Relaxed structures from a DFT study of Al substituting for Cu at the (211) twin boundary in θ-CuAl2

They can include metastable forms and reference structures, such as a clean host or a free molecule. Learned potentials proposed many of the starting structures, and made any amorphous part.

A periodic cell (96 Al and 48 Cu atoms), relaxed in r2SCAN with the first 24 atoms held:
144
Lattice="6.8402 -4.8015 0 1.689 9.603 0 0 0 28.1067" pbc="T T T"
Cu 1.464 2.077 0.713
Cu 2.308 6.878 0.713
Al 4.456 -0.753 1.02
Al 5.3 4.048 1.02
Al 5.98 -3.622 1.318
Al 6.825 1.18 1.318
Al 1.536 -0.371 1.495
Al 2.381 4.43 1.495
Al 3.8 1.877 1.702
Al 4.644 6.678 1.702
Cu 6.787 -1.255 1.821
Cu 7.631 3.546 1.821
Cu 1.587 2.341 26.371
Cu 2.431 7.142 26.371
Al 5.429 0.671 26.752
Al 6.273 5.473 26.752
Al 0.71 0.084 27.033
Al 1.554 4.885 27.033
Al 2.979 -1.721 27.088
Al 3.823 3.08 27.088
Al 6.177 -1.979 27.387
Al 7.022 2.823 27.387
Cu 3.087 0.707 27.653
Cu 3.932 5.509 27.653
Cu 5.324 0.29 3.059
Cu 6.168 5.092 3.059
Al 1.453 2.049 3.266
Al 2.297 6.85 3.266
Al 5.31 -2.195 3.711
Al 3.001 -0.579 3.678
Al 6.155 2.607 3.711
Al 3.845 4.222 3.678
Al 7.633 -0.095 4.011
Al 8.477 4.706 4.01
Cu 3.803 1.751 4.242
Cu 4.647 6.553 4.242
Cu 2.29 3.205 5.407
Cu 3.135 8.007 5.407
Al 5.295 0.215 5.615
Al 6.14 5.016 5.615
Al 6.793 -2.443 5.935
Al 7.638 2.358 5.935
Al 2.307 0.739 6.062
Al 3.152 5.541 6.062
Al 3.803 -1.904 6.354
Al 4.647 2.897 6.355
Cu 7.639 -0.118 6.567
Cu 8.484 4.684 6.566
Cu 5.295 -3.449 7.736
Cu 6.14 1.353 7.736
Al 2.289 3.135 7.964
Al 3.133 7.936 7.964
Al 3.792 0.495 8.296
Al 4.636 5.296 8.296
Al 6.125 -1.123 8.356
Al 6.969 3.678 8.356
Al 0.804 1.002 8.699
Al 1.649 5.804 8.699
Cu 3.787 -1.975 8.903
Cu 4.631 2.827 8.904
Cu 2.298 -0.534 10.111
Cu 3.143 4.268 10.111
Al 5.285 -3.497 10.271
Al 6.13 1.305 10.271
Al 0.805 3.396 10.551
Al 1.649 8.197 10.55
Al 3.173 1.794 10.757
Al 4.018 6.596 10.756
Al 4.631 -0.803 11.03
Al 5.475 3.999 11.03
Cu 0.794 0.914 11.255
Cu 1.639 5.715 11.255
Cu 6.115 -2.337 12.317
Cu 6.959 2.465 12.316
Al 2.273 -0.664 12.694
Al 3.116 4.137 12.694
Al 6.993 -0.079 12.98
Al 4.722 1.725 13.028
Al 7.838 4.723 12.981
Al 5.566 6.526 13.028
Al 1.526 1.984 13.329
Al 2.371 6.787 13.329
Cu 4.613 -0.704 13.595
Cu 5.458 4.097 13.596
Cu 6.235 -2.073 14.766
Cu 7.08 2.729 14.766
Al 3.243 0.756 15.069
Al 4.087 5.557 15.07
Al 1.719 3.628 15.37
Al 2.563 8.429 15.37
Al 6.161 0.377 15.545
Al 7.006 5.179 15.545
Al 3.897 -1.875 15.754
Al 4.742 2.926 15.754
Cu 0.912 1.261 15.874
Cu 1.757 6.063 15.874
Cu 2.374 -0.284 17.11
Cu 3.219 4.518 17.111
Al 6.244 -2.04 17.317
Al 7.088 2.761 17.317
Al 4.698 0.584 17.73
Al 5.542 5.386 17.731
Al 2.386 2.2 17.762
Al 3.23 7.002 17.762
Al 0.063 0.099 18.064
Al 0.907 4.901 18.064
Cu 3.894 -1.746 18.294
Cu 4.738 3.056 18.294
Cu 5.408 -3.199 19.461
Cu 6.252 1.603 19.461
Al 2.399 -0.208 19.666
Al 3.244 4.593 19.666
Al 0.906 2.45 19.989
Al 1.75 7.252 19.989
Al 5.391 -0.733 20.113
Al 6.236 4.069 20.113
Al 3.895 1.909 20.409
Al 4.74 6.711 20.409
Cu 0.058 0.124 20.62
Cu 0.903 4.925 20.62
Cu 2.404 3.454 21.789
Cu 3.249 8.255 21.789
Al 5.411 -3.127 22.018
Al 6.255 1.674 22.018
Al 3.907 -0.491 22.354
Al 1.572 1.127 22.407
Al 4.752 4.31 22.354
Al 2.417 5.928 22.407
Al 6.899 -0.995 22.757
Al 7.743 3.806 22.757
Cu 3.911 1.978 22.959
Cu 4.756 6.78 22.959
Cu 5.401 0.539 24.168
Cu 6.246 5.341 24.168
Al 2.413 3.505 24.323
Al 3.258 8.306 24.323
Al 6.897 -3.391 24.605
Al 7.741 1.41 24.605
Al 4.525 -1.789 24.814
Al 5.369 3.012 24.814
Al 3.071 0.805 25.088
Al 3.915 5.607 25.088
Cu 6.906 -0.909 25.311
Cu 7.75 3.893 25.311

A slab (97 Al and 47 Cu atoms), relaxed in r2SCAN with the first 24 atoms held:
144
Lattice="6.8402 -4.8015 0 1.689 9.603 0 0 0 39.64" pbc="T T F"
Cu 1.571 2.317 17.955
Cu 2.416 7.118 17.955
Al 5.417 0.649 18.338
Al 6.262 5.45 18.338
Al 0.703 0.057 18.611
Al 1.547 4.858 18.611
Al 2.96 -1.743 18.666
Al 3.805 3.059 18.666
Al 6.166 -2.003 18.966
Al 7.01 2.799 18.966
Cu 3.075 0.682 19.226
Cu 3.92 5.484 19.226
Cu 1.445 2.041 20.403
Cu 2.289 6.843 20.403
Al 4.431 -0.789 20.708
Al 5.276 4.013 20.708
Al 5.963 -3.666 20.989
Al 6.808 1.135 20.989
Al 1.511 -0.405 21.178
Al 2.356 4.396 21.178
Al 3.778 1.839 21.382
Al 4.623 6.64 21.382
Cu 6.763 -1.296 21.505
Cu 7.607 3.505 21.505
Al 7.113 2.655 5.998
Cu 6.25 -2.075 6.475
Al 6.164 0.344 6.935
Al 3.351 1.088 6.869
Al 4.192 5.884 6.897
Al 7.048 5.215 7.013
Al 1.669 3.502 7.067
Al 2.535 8.315 7.097
Al 4.025 -1.574 7.235
Al 4.863 3.239 7.29
Cu 0.909 1.174 7.493
Cu 1.71 6.014 7.462
Cu 2.391 -0.279 8.736
Cu 3.201 4.532 8.734
Al 7.071 2.722 8.876
Al 6.271 -2.104 8.972
Al 4.77 0.559 9.275
Al 5.594 5.345 9.302
Al 2.389 2.183 9.418
Al 3.236 6.977 9.428
Al 0.051 0.033 9.668
Al 0.893 4.867 9.657
Cu 3.915 -1.768 9.838
Cu 4.743 3.045 9.87
Cu 6.246 1.579 11.038
Cu 5.392 -3.231 11.07
Al 2.405 -0.253 11.272
Al 3.237 4.561 11.276
Al 0.891 2.423 11.59
Al 1.73 7.226 11.594
Al 5.385 -0.755 11.68
Al 6.231 4.042 11.693
Al 3.902 1.896 11.995
Al 4.746 6.697 11.997
Cu 0.051 0.088 12.219
Cu 0.889 4.899 12.221
Cu 2.393 3.425 13.386
Cu 3.244 8.226 13.388
Al 5.396 -3.165 13.616
Al 6.244 1.639 13.609
Al 3.9 -0.519 13.925
Al 4.74 4.285 13.93
Al 1.567 1.099 13.994
Al 2.412 5.902 14
Al 6.884 -1.026 14.343
Al 7.73 3.77 14.342
Cu 3.907 1.952 14.545
Cu 4.747 6.754 14.554
Cu 5.386 0.507 15.752
Cu 6.231 5.31 15.752
Al 2.404 3.472 15.911
Al 3.249 8.272 15.915
Al 6.881 -3.414 16.19
Al 7.725 1.385 16.194
Al 4.515 -1.818 16.407
Al 5.357 2.985 16.405
Al 3.06 0.779 16.673
Al 3.902 5.579 16.674
Cu 6.894 -0.933 16.895
Cu 7.74 3.869 16.892
Cu 5.306 0.254 22.737
Cu 6.151 5.056 22.738
Al 1.437 2.012 22.947
Al 2.282 6.813 22.946
Al 5.289 -2.232 23.385
Al 2.982 -0.616 23.352
Al 6.133 2.57 23.386
Al 3.826 4.186 23.352
Al 7.615 -0.13 23.689
Al 8.459 4.671 23.689
Cu 3.784 1.711 23.921
Cu 4.628 6.513 23.921
Cu 2.275 3.174 25.08
Cu 3.12 7.976 25.08
Al 5.281 0.172 25.291
Al 6.125 4.974 25.291
Al 6.777 -2.479 25.614
Al 7.622 2.322 25.615
Al 2.28 0.709 25.733
Al 3.125 5.51 25.733
Al 3.784 -1.953 26.026
Al 4.628 2.848 26.025
Cu 7.62 -0.154 26.241
Cu 8.465 4.647 26.242
Cu 5.28 -3.49 27.416
Cu 6.125 1.312 27.417
Al 2.283 3.127 27.643
Al 3.128 7.928 27.643
Al 6.116 -1.159 28.042
Al 3.774 0.47 27.96
Al 6.96 3.643 28.041
Al 4.619 5.272 27.959
Al 0.79 0.983 28.367
Al 1.635 5.784 28.366
Cu 3.779 -2.001 28.566
Cu 4.623 2.801 28.565
Cu 2.296 -0.526 29.792
Cu 3.141 4.276 29.79
Al 5.292 -3.509 29.982
Al 6.137 1.292 29.981
Al 0.778 3.423 30.213
Al 1.622 8.226 30.212
Al 3.147 1.79 30.335
Al 3.993 6.59 30.335
Al 4.647 -0.866 30.668
Al 5.493 3.936 30.666
Cu 0.772 0.963 30.917
Cu 1.617 5.763 30.917
Cu 6.135 -2.363 32.167
Cu 6.981 2.439 32.165
Al 2.433 -0.304 32.393
Al 3.277 4.495 32.391
Al 6.934 -0.048 32.589
Al 4.588 1.695 32.65
Al 7.78 4.754 32.591
Al 5.432 6.497 32.652
Al 1.74 2.345 32.757
Al 2.587 7.148 32.753
Cu 4.656 -0.752 33.157
Cu 5.501 4.049 33.154

A slab (97 Al and 47 Cu atoms), relaxed in r2SCAN with the first 24 atoms held:
144
Lattice="6.8402 -4.8015 0 1.689 9.603 0 0 0 39.64" pbc="T T F"
Cu 1.571 2.317 17.955
Cu 2.416 7.118 17.955
Al 5.417 0.649 18.338
Al 6.262 5.45 18.338
Al 0.703 0.057 18.611
Al 1.547 4.858 18.611
Al 2.96 -1.743 18.666
Al 3.805 3.059 18.666
Al 6.166 -2.003 18.966
Al 7.01 2.799 18.966
Cu 3.075 0.682 19.226
Cu 3.92 5.484 19.226
Cu 1.445 2.041 20.403
Cu 2.289 6.843 20.403
Al 4.431 -0.789 20.708
Al 5.276 4.013 20.708
Al 5.963 -3.666 20.989
Al 6.808 1.135 20.989
Al 1.511 -0.405 21.178
Al 2.356 4.396 21.178
Al 3.778 1.839 21.382
Al 4.623 6.64 21.382
Cu 6.763 -1.296 21.505
Cu 7.607 3.505 21.505
Cu 6.271 -1.971 6.477
Cu 7.116 2.831 6.478
Al 3.36 1.129 6.886
Al 4.202 5.931 6.884
Al 6.202 0.479 6.982
Al 7.047 5.281 6.979
Al 1.706 3.538 7.053
Al 2.55 8.339 7.053
Al 4.05 -1.524 7.246
Al 4.895 3.28 7.246
Cu 0.912 1.222 7.471
Cu 1.755 6.024 7.473
Cu 2.389 -0.255 8.721
Cu 3.233 4.546 8.721
Al 6.265 -2.08 8.967
Al 7.11 2.722 8.969
Al 4.765 0.571 9.302
Al 5.61 5.373 9.299
Al 2.395 2.205 9.425
Al 3.24 7.006 9.425
Al 0.068 0.078 9.654
Al 0.912 4.878 9.655
Cu 3.915 -1.744 9.849
Cu 4.76 3.058 9.848
Cu 5.396 -3.216 11.071
Cu 6.24 1.586 11.072
Al 2.408 -0.234 11.27
Al 3.252 4.567 11.269
Al 0.89 2.428 11.592
Al 1.735 7.23 11.592
Al 5.386 -0.744 11.687
Al 6.23 4.058 11.686
Al 3.902 1.907 11.992
Al 4.747 6.708 11.992
Cu 0.052 0.098 12.218
Cu 0.897 4.899 12.218
Cu 2.396 3.429 13.383
Cu 3.241 8.23 13.383
Al 5.397 -3.16 13.615
Al 6.242 1.642 13.616
Al 3.895 -0.514 13.932
Al 4.739 4.288 13.931
Al 1.565 1.106 13.999
Al 2.41 5.907 13.999
Al 6.887 -1.026 14.345
Al 7.733 3.776 14.345
Cu 3.903 1.958 14.552
Cu 4.747 6.758 14.551
Cu 5.386 0.51 15.749
Cu 6.231 5.311 15.75
Al 2.401 3.474 15.914
Al 3.246 8.276 15.913
Al 6.878 -3.411 16.192
Al 7.723 1.39 16.193
Al 4.512 -1.814 16.405
Al 5.358 2.987 16.405
Al 3.059 0.782 16.673
Al 3.903 5.584 16.672
Cu 6.893 -0.93 16.896
Cu 7.739 3.872 16.896
Cu 5.309 0.251 22.739
Cu 6.153 5.055 22.738
Al 1.437 2.009 22.946
Al 2.282 6.813 22.946
Al 2.983 -0.619 23.349
Al 5.29 -2.235 23.387
Al 6.131 2.568 23.379
Al 3.83 4.183 23.351
Al 7.619 -0.135 23.685
Al 8.462 4.67 23.689
Cu 3.785 1.708 23.916
Cu 4.63 6.51 23.919
Cu 2.279 3.17 25.078
Cu 3.122 7.972 25.079
Al 5.282 0.17 25.287
Al 6.129 4.973 25.289
Al 6.787 -2.488 25.617
Al 7.629 2.319 25.606
Al 2.286 0.704 25.734
Al 3.13 5.507 25.738
Al 3.785 -1.957 26.022
Al 4.631 2.85 26.018
Cu 7.624 -0.158 26.236
Cu 8.469 4.638 26.246
Cu 5.287 -3.497 27.415
Cu 6.132 1.316 27.392
Al 2.279 3.117 27.64
Al 3.133 7.916 27.642
Al 4.624 5.26 27.948
Al 3.786 0.471 27.97
Al 6.132 -1.159 28.052
Al 6.98 3.629 28.068
Al 0.804 0.974 28.363
Al 1.629 5.778 28.38
Cu 3.786 -2.002 28.553
Cu 4.625 2.792 28.563
Cu 2.317 -0.534 29.791
Cu 3.123 4.269 29.768
Al 6.141 1.29 29.942
Al 5.292 -3.528 29.954
Al 0.788 3.42 30.252
Al 3.984 6.573 30.315
Al 1.641 8.21 30.27
Al 3.189 1.792 30.402
Al 4.693 -0.854 30.635
Al 5.474 3.938 30.657
Cu 0.776 0.929 30.9
Cu 1.588 5.768 30.978
Cu 6.12 -2.388 32.115
Al 2.473 -0.349 32.374
Al 3.219 4.322 32.352
Al 6.954 2.306 32.457
Al 7.758 4.792 32.59
Al 5.485 6.432 32.556
Al 7.155 -0.288 32.786
Al 2.808 7.03 32.808
Al 4.351 1.724 32.908
Al 1.65 2.179 32.867
Cu 4.734 -0.72 33.111
Cu 5.465 4 33.167

A slab (97 Al and 47 Cu atoms), relaxed in r2SCAN with the first 24 atoms held:
144
Lattice="6.8402 -4.8015 0 1.689 9.603 0 0 0 39.64" pbc="T T F"
Cu 1.571 2.317 17.955
Cu 2.416 7.118 17.955
Al 5.417 0.649 18.338
Al 6.262 5.45 18.338
Al 0.703 0.057 18.611
Al 1.547 4.858 18.611
Al 2.96 -1.743 18.666
Al 3.805 3.059 18.666
Al 6.166 -2.003 18.966
Al 7.01 2.799 18.966
Cu 3.075 0.682 19.226
Cu 3.92 5.484 19.226
Cu 1.445 2.041 20.403
Cu 2.289 6.843 20.403
Al 4.431 -0.789 20.708
Al 5.276 4.013 20.708
Al 5.963 -3.666 20.989
Al 6.808 1.135 20.989
Al 1.511 -0.405 21.178
Al 2.356 4.396 21.178
Al 3.778 1.839 21.382
Al 4.623 6.64 21.382
Cu 6.763 -1.296 21.505
Cu 7.607 3.505 21.505
Cu 6.237 -2.019 6.479
Al 4.089 5.921 6.832
Al 3.49 1.176 6.973
Al 7.016 5.286 7.011
Al 1.67 3.539 7.053
Al 2.39 8.306 7.123
Al 6.184 0.351 7.168
Al 4.995 3.388 7.204
Al 4.003 -1.622 7.29
Cu 0.932 1.18 7.405
Cu 1.672 6.015 7.486
Cu 2.392 -0.279 8.689
Cu 3.206 4.528 8.725
Al 7.068 2.715 8.845
Al 6.246 -2.109 8.964
Al 5.562 5.383 9.297
Al 4.704 0.538 9.409
Al 2.377 2.188 9.422
Al 3.217 6.99 9.427
Al 0.063 0.047 9.634
Al 0.899 4.866 9.667
Cu 4.759 3.049 9.823
Cu 3.889 -1.762 9.893
Cu 5.394 -3.235 11.063
Cu 6.248 1.59 11.053
Al 2.397 -0.236 11.264
Al 3.247 4.556 11.264
Al 0.887 2.419 11.589
Al 1.732 7.222 11.601
Al 5.389 -0.766 11.725
Al 6.224 4.047 11.678
Al 3.91 1.905 11.992
Al 4.732 6.694 11.999
Cu 0.051 0.087 12.206
Cu 0.89 4.894 12.218
Cu 2.396 3.421 13.376
Cu 3.241 8.229 13.386
Al 5.395 -3.167 13.609
Al 6.242 1.639 13.609
Al 3.89 -0.517 13.944
Al 4.739 4.283 13.927
Al 1.559 1.102 14.002
Al 2.41 5.897 13.996
Al 6.885 -1.032 14.344
Al 7.73 3.771 14.339
Cu 3.902 1.954 14.551
Cu 4.746 6.755 14.555
Cu 6.231 5.308 15.747
Cu 5.387 0.509 15.75
Al 2.402 3.475 15.909
Al 3.243 8.274 15.912
Al 6.879 -3.415 16.193
Al 7.725 1.388 16.193
Al 4.515 -1.818 16.41
Al 5.354 2.987 16.405
Al 3.058 0.783 16.673
Al 3.902 5.58 16.672
Cu 6.894 -0.931 16.895
Cu 7.737 3.869 16.893
Cu 5.308 0.253 22.736
Cu 6.15 5.056 22.736
Al 1.435 2.005 22.944
Al 2.282 6.811 22.947
Al 2.983 -0.621 23.349
Al 5.285 -2.234 23.38
Al 6.132 2.571 23.384
Al 3.828 4.182 23.353
Al 7.617 -0.133 23.69
Al 8.456 4.664 23.691
Cu 3.782 1.705 23.919
Cu 4.629 6.51 23.925
Cu 2.272 3.162 25.077
Cu 3.122 7.972 25.08
Al 5.279 0.167 25.288
Al 6.127 4.971 25.295
Al 6.775 -2.488 25.607
Al 7.627 2.315 25.603
Al 2.295 0.699 25.744
Al 3.126 5.501 25.739
Al 3.786 -1.957 26.033
Al 4.629 2.853 26.014
Cu 7.619 -0.17 26.237
Cu 8.473 4.643 26.242
Cu 5.291 -3.495 27.419
Cu 6.128 1.312 27.395
Al 2.271 3.098 27.64
Al 3.131 7.907 27.646
Al 3.785 0.441 27.974
Al 6.967 3.631 28.034
Al 4.621 5.265 27.972
Al 6.125 -1.168 28.062
Al 0.79 0.945 28.389
Al 1.638 5.76 28.356
Cu 4.609 2.791 28.544
Cu 3.781 -2.028 28.568
Cu 2.307 -0.571 29.809
Cu 3.129 4.242 29.774
Al 6.109 1.228 29.899
Al 5.306 -3.529 29.989
Al 1.651 8.18 30.209
Al 0.774 3.396 30.27
Al 3.173 1.754 30.36
Al 3.991 6.565 30.399
Al 4.655 -0.908 30.69
Al 5.448 3.958 30.665
Cu 0.793 0.905 30.948
Cu 1.617 5.709 30.913
Cu 6.89 2.414 31.887
Cu 6.173 -2.383 32.182
Al 2.322 -0.602 32.414
Al 3.288 4.455 32.399
Al 7.763 4.667 32.587
Al 5.489 6.397 32.656
Al 7.075 -0.071 32.818
Al 4.532 1.667 32.773
Al 1.776 2.224 32.787
Al 2.297 6.924 33.051
Cu 4.654 -0.778 33.158
Cu 5.51 3.943 33.261
Al 6.714 2.127 34.441

A slab (96 Al and 48 Cu atoms), relaxed in r2SCAN with the first 24 atoms held:
144
Lattice="6.8402 -4.8015 0 1.689 9.603 0 0 0 39.64" pbc="T T F"
Cu 1.571 2.317 17.955
Cu 2.416 7.118 17.955
Al 5.417 0.649 18.338
Al 6.262 5.45 18.338
Al 0.703 0.057 18.611
Al 1.547 4.858 18.611
Al 2.96 -1.743 18.666
Al 3.805 3.059 18.666
Al 6.166 -2.003 18.966
Al 7.01 2.799 18.966
Cu 3.075 0.682 19.226
Cu 3.92 5.484 19.226
Cu 1.445 2.041 20.403
Cu 2.289 6.843 20.403
Al 4.431 -0.789 20.708
Al 5.276 4.013 20.708
Al 5.963 -3.666 20.989
Al 6.808 1.135 20.989
Al 1.511 -0.405 21.178
Al 2.356 4.396 21.178
Al 3.778 1.839 21.382
Al 4.623 6.64 21.382
Cu 6.763 -1.296 21.505
Cu 7.607 3.505 21.505
Cu 6.236 -2.014 6.476
Al 4.088 5.921 6.831
Al 3.488 1.178 6.972
Al 7.014 5.291 7.006
Al 1.668 3.542 7.052
Al 2.389 8.308 7.123
Al 6.184 0.356 7.164
Al 4.997 3.387 7.204
Al 4.002 -1.62 7.288
Cu 0.931 1.182 7.404
Cu 1.673 6.017 7.487
Cu 2.392 -0.278 8.687
Cu 3.206 4.528 8.725
Al 7.07 2.717 8.847
Al 6.245 -2.108 8.961
Al 5.564 5.385 9.293
Al 4.705 0.54 9.408
Al 2.377 2.189 9.422
Al 3.217 6.991 9.428
Al 0.064 0.05 9.634
Al 0.899 4.867 9.666
Cu 4.76 3.051 9.822
Cu 3.889 -1.76 9.892
Cu 5.394 -3.234 11.062
Cu 6.249 1.591 11.053
Al 2.398 -0.234 11.263
Al 3.247 4.557 11.264
Al 0.888 2.421 11.589
Al 1.732 7.224 11.601
Al 5.389 -0.765 11.725
Al 6.226 4.048 11.676
Al 3.911 1.906 11.991
Al 4.732 6.696 11.998
Cu 0.052 0.089 12.206
Cu 0.89 4.895 12.217
Cu 2.397 3.422 13.377
Cu 3.242 8.231 13.387
Al 5.395 -3.166 13.608
Al 6.243 1.639 13.61
Al 3.891 -0.516 13.944
Al 4.74 4.285 13.925
Al 1.56 1.104 14.001
Al 2.411 5.899 13.995
Al 6.885 -1.031 14.344
Al 7.731 3.772 14.339
Cu 3.903 1.955 14.55
Cu 4.746 6.755 14.552
Cu 5.387 0.51 15.749
Cu 6.231 5.309 15.747
Al 2.402 3.475 15.91
Al 3.245 8.274 15.913
Al 6.879 -3.413 16.191
Al 7.724 1.389 16.192
Al 4.514 -1.817 16.407
Al 5.355 2.988 16.404
Al 3.059 0.783 16.673
Al 3.903 5.582 16.672
Cu 6.894 -0.93 16.896
Cu 7.737 3.87 16.893
Cu 5.307 0.251 22.74
Cu 6.151 5.054 22.738
Al 1.435 2.007 22.945
Al 2.281 6.81 22.948
Al 5.287 -2.234 23.384
Al 2.98 -0.621 23.35
Al 6.131 2.569 23.379
Al 3.828 4.181 23.352
Al 7.617 -0.136 23.688
Al 8.458 4.667 23.692
Cu 3.781 1.706 23.918
Cu 4.629 6.51 23.92
Cu 2.273 3.164 25.079
Cu 3.123 7.971 25.082
Al 5.28 0.166 25.285
Al 6.125 4.97 25.294
Al 6.777 -2.491 25.61
Al 7.626 2.313 25.601
Al 2.288 0.7 25.741
Al 3.127 5.502 25.734
Al 3.79 -1.963 26.028
Al 4.628 2.85 26.015
Cu 7.62 -0.17 26.243
Cu 8.468 4.636 26.245
Cu 5.293 -3.498 27.418
Cu 6.125 1.308 27.387
Al 2.271 3.099 27.64
Al 3.139 7.903 27.64
Al 3.789 0.442 27.975
Al 4.623 5.266 27.965
Al 6.129 -1.172 28.067
Al 6.969 3.628 28.051
Al 0.804 0.95 28.378
Al 1.636 5.774 28.362
Cu 4.611 2.787 28.545
Cu 3.788 -2.028 28.565
Cu 2.319 -0.57 29.801
Cu 3.125 4.252 29.763
Al 6.106 1.231 29.913
Al 5.325 -3.519 29.984
Al 1.675 8.189 30.217
Al 0.784 3.404 30.285
Al 3.191 1.761 30.378
Al 3.984 6.567 30.393
Al 5.444 3.98 30.633
Al 4.656 -0.913 30.696
Cu 0.812 0.907 30.932
Cu 1.609 5.718 30.912
Cu 6.896 2.471 31.877
Cu 6.188 -2.383 32.184
Al 2.326 -0.651 32.416
Al 3.279 4.434 32.394
Al 7.794 4.7 32.594
Al 5.499 6.415 32.639
Al 4.492 1.706 32.812
Al 1.779 2.165 32.816
Al 7.221 -0.17 32.875
Al 2.235 6.906 33.096
Cu 4.703 -0.74 33.152
Cu 5.521 3.971 33.215
Cu 6.653 1.843 34.103

A slab (96 Al and 48 Cu atoms), relaxed in r2SCAN with the first 24 atoms held:
144
Lattice="6.8402 -4.8015 0 1.689 9.603 0 0 0 39.64" pbc="T T F"
Cu 1.571 2.317 17.955
Cu 2.416 7.118 17.955
Al 5.417 0.649 18.338
Al 6.262 5.45 18.338
Al 0.703 0.057 18.611
Al 1.547 4.858 18.611
Al 2.96 -1.743 18.666
Al 3.805 3.059 18.666
Al 6.166 -2.003 18.966
Al 7.01 2.799 18.966
Cu 3.075 0.682 19.226
Cu 3.92 5.484 19.226
Cu 1.445 2.041 20.403
Cu 2.289 6.843 20.403
Al 4.431 -0.789 20.708
Al 5.276 4.013 20.708
Al 5.963 -3.666 20.989
Al 6.808 1.135 20.989
Al 1.511 -0.405 21.178
Al 2.356 4.396 21.178
Al 3.778 1.839 21.382
Al 4.623 6.64 21.382
Cu 6.763 -1.296 21.505
Cu 7.607 3.505 21.505
Cu 6.27 -1.975 6.477
Cu 7.114 2.825 6.476
Al 3.358 1.127 6.885
Al 4.202 5.928 6.884
Al 6.201 0.475 6.98
Al 7.046 5.276 6.981
Al 1.705 3.533 7.053
Al 2.547 8.335 7.053
Al 4.05 -1.525 7.244
Al 4.895 3.277 7.245
Cu 0.91 1.218 7.471
Cu 1.754 6.019 7.471
Cu 2.388 -0.259 8.719
Cu 3.232 4.542 8.72
Al 6.264 -2.083 8.967
Al 7.109 2.718 8.967
Al 4.764 0.567 9.3
Al 5.608 5.368 9.3
Al 2.394 2.201 9.425
Al 3.238 7.003 9.424
Al 0.067 0.074 9.653
Al 0.911 4.875 9.653
Cu 3.914 -1.748 9.846
Cu 4.759 3.053 9.847
Cu 5.394 -3.22 11.07
Cu 6.239 1.582 11.07
Al 2.407 -0.238 11.268
Al 3.251 4.563 11.268
Al 0.889 2.425 11.591
Al 1.735 7.226 11.591
Al 5.385 -0.748 11.685
Al 6.23 4.054 11.685
Al 3.902 1.904 11.991
Al 4.746 6.705 11.991
Cu 0.052 0.094 12.217
Cu 0.896 4.896 12.217
Cu 2.396 3.426 13.382
Cu 3.24 8.227 13.382
Al 5.397 -3.162 13.614
Al 6.242 1.64 13.615
Al 3.894 -0.516 13.93
Al 4.739 4.286 13.93
Al 1.564 1.102 13.999
Al 2.409 5.904 13.999
Al 6.887 -1.028 14.344
Al 7.732 3.774 14.344
Cu 3.902 1.955 14.551
Cu 4.747 6.757 14.551
Cu 5.386 0.509 15.748
Cu 6.231 5.31 15.748
Al 2.4 3.473 15.912
Al 3.245 8.275 15.912
Al 6.878 -3.412 16.192
Al 7.723 1.389 16.192
Al 4.512 -1.815 16.405
Al 5.357 2.986 16.405
Al 3.058 0.781 16.673
Al 3.903 5.582 16.673
Cu 6.893 -0.931 16.895
Cu 7.738 3.871 16.895
Cu 5.306 0.255 22.737
Cu 6.151 5.056 22.738
Al 1.436 2.012 22.946
Al 2.281 6.814 22.946
Al 5.288 -2.232 23.384
Al 2.982 -0.615 23.352
Al 6.133 2.57 23.384
Al 3.827 4.187 23.353
Al 7.615 -0.129 23.689
Al 8.46 4.673 23.689
Cu 3.783 1.712 23.921
Cu 4.628 6.513 23.921
Cu 2.275 3.175 25.08
Cu 3.119 7.977 25.08
Al 5.281 0.173 25.29
Al 6.125 4.975 25.291
Al 6.777 -2.478 25.614
Al 7.622 2.323 25.614
Al 2.28 0.71 25.734
Al 3.125 5.511 25.734
Al 3.784 -1.951 26.025
Al 4.628 2.85 26.025
Cu 7.62 -0.152 26.241
Cu 8.464 4.649 26.241
Cu 5.28 -3.488 27.416
Cu 6.125 1.314 27.416
Al 2.283 3.13 27.644
Al 3.128 7.931 27.644
Al 6.115 -1.157 28.041
Al 3.774 0.474 27.961
Al 6.96 3.645 28.041
Al 4.619 5.275 27.961
Al 0.79 0.984 28.366
Al 1.634 5.786 28.366
Cu 3.778 -1.998 28.564
Cu 4.623 2.804 28.564
Cu 2.296 -0.523 29.792
Cu 3.141 4.278 29.792
Al 5.292 -3.506 29.981
Al 6.137 1.295 29.981
Al 0.777 3.427 30.211
Al 1.621 8.229 30.211
Al 3.147 1.792 30.335
Al 3.992 6.594 30.335
Al 4.648 -0.862 30.666
Al 5.492 3.939 30.666
Cu 0.772 0.966 30.916
Cu 1.616 5.767 30.916
Cu 6.135 -2.358 32.165
Cu 6.98 2.443 32.165
Al 2.433 -0.3 32.393
Al 3.277 4.502 32.393
Al 6.933 -0.043 32.588
Al 7.777 4.758 32.588
Al 4.588 1.7 32.651
Al 5.432 6.501 32.651
Al 1.741 2.351 32.753
Al 2.585 7.152 32.753
Cu 4.656 -0.749 33.156
Cu 5.5 4.053 33.156
